Relaxed structures: Ca on CdZnTe2(001)

The contact is strained to fit the semiconductor's face, in one or more orientations, and the learned potential PET-MAD chose the terminations. DFT then relaxed each cell, with the semiconductor's middle held.

A periodic cell with two interfaces (Ca30Cd15Te37Zn15), relaxed in r2SCAN:
97
Lattice="8.9355 0 0 0 8.9355 0 -3.5427 -3.1681 39.7329" pbc="T T T"
Te 2.234 0 0
Te 6.702 0 0
Te 2.234 4.468 0
Te 6.702 4.468 0
Cd 2.234 2.234 1.724
Cd 6.702 2.234 1.724
Cd 2.234 6.702 1.724
Cd 6.702 6.702 1.724
Te 0 2.234 3.447
Te 4.468 2.234 3.447
Te 0 6.702 3.447
Te 4.468 6.702 3.447
Zn 0 0 4.912
Zn 4.468 0 4.912
Zn 0 4.468 4.912
Zn 4.468 4.468 4.912
Te 2.234 0 6.376
Te 6.702 0 6.376
Te 2.234 4.468 6.376
Te 6.702 4.468 6.376
Cd 2.127 6.715 7.977
Cd 6.876 6.704 7.97
Cd 5.966 2.2 8.232
Cd 3.038 2.109 8.27
Te 0.062 6.634 9.996
Te 4.531 6.642 10.02
Te 0.239 2.02 10.321
Ca 6.881 4.183 10.457
Ca 6.682 0.18 10.566
Ca 2.413 4.191 10.557
Ca 2.344 -0.126 11.366
Te 4.635 2.228 11.713
Ca 4.466 6.119 13.232
Ca 0.246 2.222 13.361
Te 7.352 4.957 13.521
Zn 3.167 2.971 13.786
Zn 4.211 0.42 14.25
Ca 7.595 -0.937 14.528
Zn 1.87 -0.605 14.591
Ca 1.355 5.367 14.772
Ca 6.126 2.582 15.319
Ca 2.384 1.972 16.406
Ca 4.097 -1.3 16.871
Te -0.081 3.846 17.116
Te 4.487 4.46 17.195
Te 6.818 -0.065 17.56
Ca 0.744 -1.057 17.697
Ca 6.992 5.472 19.12
Ca 4.794 1.992 19.24
Ca 2.141 4.805 19.177
Ca -0.467 1.83 19.669
Ca 2.347 -0.224 20.876
Te 5.378 -0.242 21.408
Te 2.953 3.011 21.822
Ca 4.619 5.73 21.935
Ca 0.257 4.496 22.355
Ca -0.922 -0.982 22.704
Ca 6.112 2.549 22.654
Te 2.033 6.907 23.521
Ca 4.537 -0.474 24.631
Ca 0.059 1.804 25.088
Ca 3.224 4.069 25.124
Ca -2.003 5.187 25.255
Cd 6.072 2.113 25.924
Cd -1.605 -0.618 26.129
Te 2.775 1.287 26.575
Ca 1.375 -1.569 26.671
Te 4.509 6.273 26.942
Cd 0.454 4.362 27.022
Ca -1.346 1.364 28.842
Ca -1.656 6.058 28.81
Ca 3.02 5.565 29.522
Ca 3.012 1.267 29.65
Te 0.814 -1.098 29.92
Te 0.758 3.47 30.182
Te 5.383 3.515 30.293
Te 5.34 -0.849 30.384
Zn 0.859 1.216 31.823
Zn 0.859 5.757 31.831
Zn 5.405 5.789 31.947
Zn 5.42 1.339 31.999
Te -1.309 1.3 33.357
Te 3.159 1.3 33.357
Te -1.309 5.767 33.357
Te 3.159 5.767 33.357
Cd -1.309 -0.934 35.08
Cd 3.159 -0.934 35.08
Cd -1.309 3.533 35.08
Cd 3.159 3.533 35.08
Te 0.925 -0.934 36.804
Te 5.393 -0.934 36.804
Te 0.925 3.533 36.804
Te 5.393 3.533 36.804
Zn 0.925 1.3 38.268
Zn 5.393 1.3 38.268
Zn 0.925 5.767 38.268
Zn 5.393 5.767 38.268
